Relaxed surfaces of GaGe2Ru3 (Cmmm)

Miller indices refer to the conventional cell with roughly a = 4.2 Å, b = 12.7 Å, c = 3.0 Å. A slab's termination, or an adsorbate's site, needn't be the most stable one. Unless it was free, the lattice is the bulk crystal's, which may come from another functional.

A (131) slab (4 Ga, 8 Ge and 12 Ru atoms), relaxed in RPBE:
24
Lattice="5.2781 0 0 -0.0023 7.4674 0 0 0 20.9274" pbc="T T F"
Ga 5.273 3.693 7.095
Ge 3.577 6.165 7.123
Ge 1.779 1.252 7.181
Ru 4.422 1.155 7.322
Ru 2.652 3.714 7.317
Ru 0.933 6.202 7.317
Ge 1.772 4.962 9.339
Ge 0.014 0.035 9.368
Ru 2.557 0.03 9.407
Ga 3.522 2.484 9.373
Ru 0.853 2.588 9.471
Ru 4.346 5.115 9.453
Ru 4.434 1.16 11.456
Ru 2.73 3.717 11.52
Ru 0.939 6.1 11.475
Ga 1.766 1.264 11.554
Ge 5.273 3.713 11.56
Ge 3.513 6.254 11.589
Ru 2.636 0.033 13.61
Ru 0.865 2.593 13.605
Ru 4.352 5.013 13.61
Ge 3.509 2.496 13.746
Ga 0.015 0.055 13.832
Ge 1.708 5.05 13.805

A (131) slab with CO added as an adsorbate (1 C, 4 Ga, 8 Ge, 1 O and 12 Ru atoms), relaxed in RPBE with the first 12 atoms held:
26
Lattice="5.2781 0 0 -0.0023 7.4674 0 0 0 20.9274" pbc="T T F"
Ga 5.273 3.693 5.845
Ge 1.779 1.252 5.931
Ge 3.577 6.165 5.873
Ru 4.422 1.155 6.072
Ru 2.652 3.714 6.067
Ru 0.933 6.202 6.067
Ge 0.014 0.035 8.118
Ga 3.522 2.484 8.123
Ge 1.772 4.962 8.089
Ru 2.557 0.03 8.157
Ru 0.853 2.588 8.221
Ru 4.346 5.115 8.203
Ru 2.728 3.706 10.238
Ru 4.404 1.119 10.25
Ga 1.759 1.252 10.311
Ge 0.003 3.718 10.301
Ru 0.981 6.126 10.261
Ge 3.525 6.221 10.337
Ru 0.892 2.593 12.33
Ru 4.357 4.975 12.341
Ge 3.524 2.502 12.459
Ga 0.023 0.033 12.561
Ru 2.647 0.037 12.624
Ge 1.732 5.027 12.55
C 2.657 0.078 14.501
O 2.666 0.105 15.665

A (131) slab with CO added as an adsorbate (1 C, 4 Ga, 8 Ge, 1 O and 12 Ru atoms), relaxed in RPBE with the first 12 atoms held:
26
Lattice="5.2781 0 0 -0.0023 7.4674 0 0 0 20.9274" pbc="T T F"
Ga 5.273 3.693 5.845
Ge 1.779 1.252 5.931
Ge 3.577 6.165 5.873
Ru 4.422 1.155 6.072
Ru 2.652 3.714 6.067
Ru 0.933 6.202 6.067
Ge 0.014 0.035 8.118
Ga 3.522 2.484 8.123
Ge 1.772 4.962 8.089
Ru 2.557 0.03 8.157
Ru 0.853 2.588 8.221
Ru 4.346 5.115 8.203
Ru 4.434 1.153 10.214
Ru 0.929 6.105 10.249
Ga 1.787 1.282 10.284
Ru 2.735 3.736 10.316
Ge 5.265 3.682 10.279
Ge 3.524 6.239 10.351
Ru 0.844 2.562 12.339
Ru 2.741 7.43 12.438
Ga 0.156 0.085 12.503
Ge 1.62 4.975 12.494
Ru 4.294 5.05 12.473
Ge 3.496 2.483 12.562
C 3.567 6.337 13.986
O 3.635 6.331 15.169
